Relaxed surfaces of MoCa3O6 (R3)

Miller indices refer to the conventional cell with roughly a = 5.7 Å, c = 14.0 Å. A slab's termination, or an adsorbate's site, needn't be the most stable one. Unless it was free, the lattice is the bulk crystal's, which may come from another functional.

A (0001) slab (9 Ca, 3 Mo and 18 O atoms), relaxed in r2SCAN with the first 10 atoms held:
30
Lattice="5.6534 0 0 -2.8267 4.896 0 0 0 28.565" pbc="T T F"
Ca 0 3.264 12.303
O -0.638 1.375 13.316
O 1.955 3.656 13.316
O -1.317 4.761 13.316
Ca 2.827 1.632 13.861
Mo 0 0 14.581
O 4.051 0.273 15.532
O 1.038 1.251 15.532
O 3.391 3.371 15.532
Ca 0 3.264 16.262
Ca 0 0 7.75
O 2 0.31 8.443
O 4.385 1.577 8.443
O 2.095 3.009 8.443
Ca 0 3.264 9.211
Mo 2.827 1.632 9.626
O 3.432 0.141 10.66
O 1.232 1.853 10.66
O 3.815 2.902 10.66
Ca 0 0 11.506
Ca 2.827 1.632 17.008
O -0.974 2.02 18.168
O 1.564 3.042 18.168
O -0.59 4.729 18.168
Ca 0 0 18.812
Mo 0 3.264 19.499
Ca 2.827 1.632 20.047
O 0.602 1.761 20.321
O -1.602 3.494 20.321
O 1 4.537 20.321

A (2-1-16) slab (18 Ca, 6 Mo and 36 O atoms), relaxed in r2SCAN with the first 20 atoms held:
60
Lattice="8.0985 0 0 -3.9466 8.9615 0 0 0 25.0718" pbc="T T F"
O 4.352 3.583 11.166
Ca 0.031 1.797 11.436
O 5.802 1.188 11.472
Mo 4.01 1.766 11.526
O 0.315 5.636 11.639
O 3.564 6.621 11.592
O 2.153 2.303 11.927
Ca -1.778 4.567 12.071
Ca 2.268 4.565 12.075
O -0.576 8.943 12.078
O -3.746 8.933 12.994
O -2.297 6.537 13.3
Ca 0.031 7.147 13.264
O -0.588 3.009 13.42
Mo 4.01 7.116 13.354
O 4.261 2.024 13.467
O 2.153 7.653 13.755
Ca 2.168 0.955 13.899
Ca 6.215 0.954 13.903
O 3.37 5.331 13.906
O 0.241 1.709 7.408
O 3.886 7.383 7.633
O -0.303 4.808 7.93
Ca 0.302 8.93 7.931
O 4.276 3.424 7.997
O -1.955 8.878 8.06
Mo 0.134 0.055 8.186
Ca 6.421 2.855 8.253
O 6.313 0.49 8.481
Ca 2.282 2.759 8.489
Ca 4.199 5.312 9.124
O 0.398 7.197 9.337
O 1.901 4.813 9.608
Mo 0.058 5.3 9.581
O 3.601 1.21 9.804
O -1.819 5.803 10.008
O -3.698 8.954 10.033
O -0.512 3.52 10.183
Ca -1.604 8.025 10.326
Ca 2.165 8.114 10.51
Ca 3.974 3.593 14.95
O 0.234 5.342 14.92
O 1.628 2.908 15.114
Mo -0.152 3.532 15.221
O -0.521 8.4 15.179
O 6.075 4.182 15.439
O 4.265 7.389 15.362
Ca -1.869 6.362 15.728
O 7.06 1.793 15.775
Ca 2.299 6.149 15.859
Ca 7.815 0.038 16.815
O 1.598 8.213 16.907
O 3.611 4.383 17.009
Mo -0.205 8.745 16.954
O 1.903 0.554 17.053
O 0.01 3.643 17.124
Ca 2.15 2.774 17.439
Ca 5.728 3.2 17.386
O 4.242 1.485 17.585
O -0.801 7.296 17.755

A (11-20) slab (12 Ca, 4 Mo and 24 O atoms), relaxed in r2SCAN with the first 16 atoms held:
40
Lattice="5.7987 0 0 0.2869 8.0935 0 0 0 26.0405" pbc="T T F"
O 5.903 6.305 11.015
Mo 0.089 0.06 11.653
Ca 3.455 2.353 11.653
Ca 0.33 4.174 11.653
Ca 3.602 6.402 11.653
O 5.815 1.856 12.218
O 1.866 7.654 12.691
O 4.071 4.416 12.877
O 5.053 7.553 13.163
O 1.388 4.42 13.608
O 2.86 2.258 13.842
Ca 3.086 0.127 14.48
Ca 0.559 2.356 14.48
Mo 3.132 4.107 14.48
Ca 0.699 6.399 14.48
O 3.059 5.902 15.045
O 5.201 0.194 7.928
O 3.439 2.727 7.878
O 1.207 4.296 8.1
Ca 3.209 0.2 8.647
Ca 5.709 2.202 8.731
Ca 0.563 6.51 8.807
Mo 2.811 4.023 8.944
O 3.069 5.902 9.086
O 4.426 3.745 10.044
O 1.109 0.348 10.124
O 1.867 3.221 10.302
O 4.158 0.402 10.701
O 1.008 0.348 15.533
O 4.611 3.569 15.479
O 1.967 3.55 15.989
O 5.764 6.363 16.635
O 3.997 0.303 16.844
Mo 0.113 0.132 17.113
Ca 3.432 2.515 17.378
Ca 0.191 4.238 17.419
Ca 3.416 6.271 17.36
O 5.858 1.884 17.626
O 3.985 4.405 18.235
O 1.509 7.608 18.326

A (10-14) slab (12 Ca, 4 Mo and 24 O atoms), relaxed in r2SCAN with the first 17 atoms held:
40
Lattice="5.6534 0 0 0 8.0985 0 0 0 26.3191" pbc="T T F"
O 1.224 4.352 10.986
Ca 0 2.268 11.529
Ca 0 6.32 11.525
Ca 2.827 0.031 11.819
Mo 2.827 4.01 11.914
O 2.189 2.153 12.12
O 3.391 5.802 12.051
O 4.337 3.37 13.014
O 1.038 7.51 13.305
O 1.955 4.261 13.668
O 4.051 0.2 13.884
Ca 2.827 2.168 14.423
Ca 2.827 6.215 14.427
Ca 0 3.977 14.717
Mo 0 7.957 14.812
O 0.565 1.65 14.948
O 5.015 6.099 15.018
O 1.034 7.874 7.642
O 2.189 4.349 8.12
O 4.011 0.486 8.299
Ca 2.778 6.493 8.515
Ca 2.677 2.316 8.755
Ca 0.151 4.256 8.833
Mo 5.633 0.072 9.015
O 4.987 6.318 9.25
O 0.494 1.93 9.274
O 1.521 7.489 10.18
O 3.856 3.569 10.47
O 4.829 0.287 11.002
O 1.473 7.31 16.019
O 3.879 3.378 16.165
O 4.773 0.101 16.794
O 1.123 4.137 17.02
Ca 5.515 6.013 17.19
Ca 0.007 2.129 17.345
Ca 2.8 7.93 17.619
Mo 2.929 3.727 17.65
O 3.191 5.577 17.905
O 2.144 1.986 17.977
O 4.184 3.301 18.837
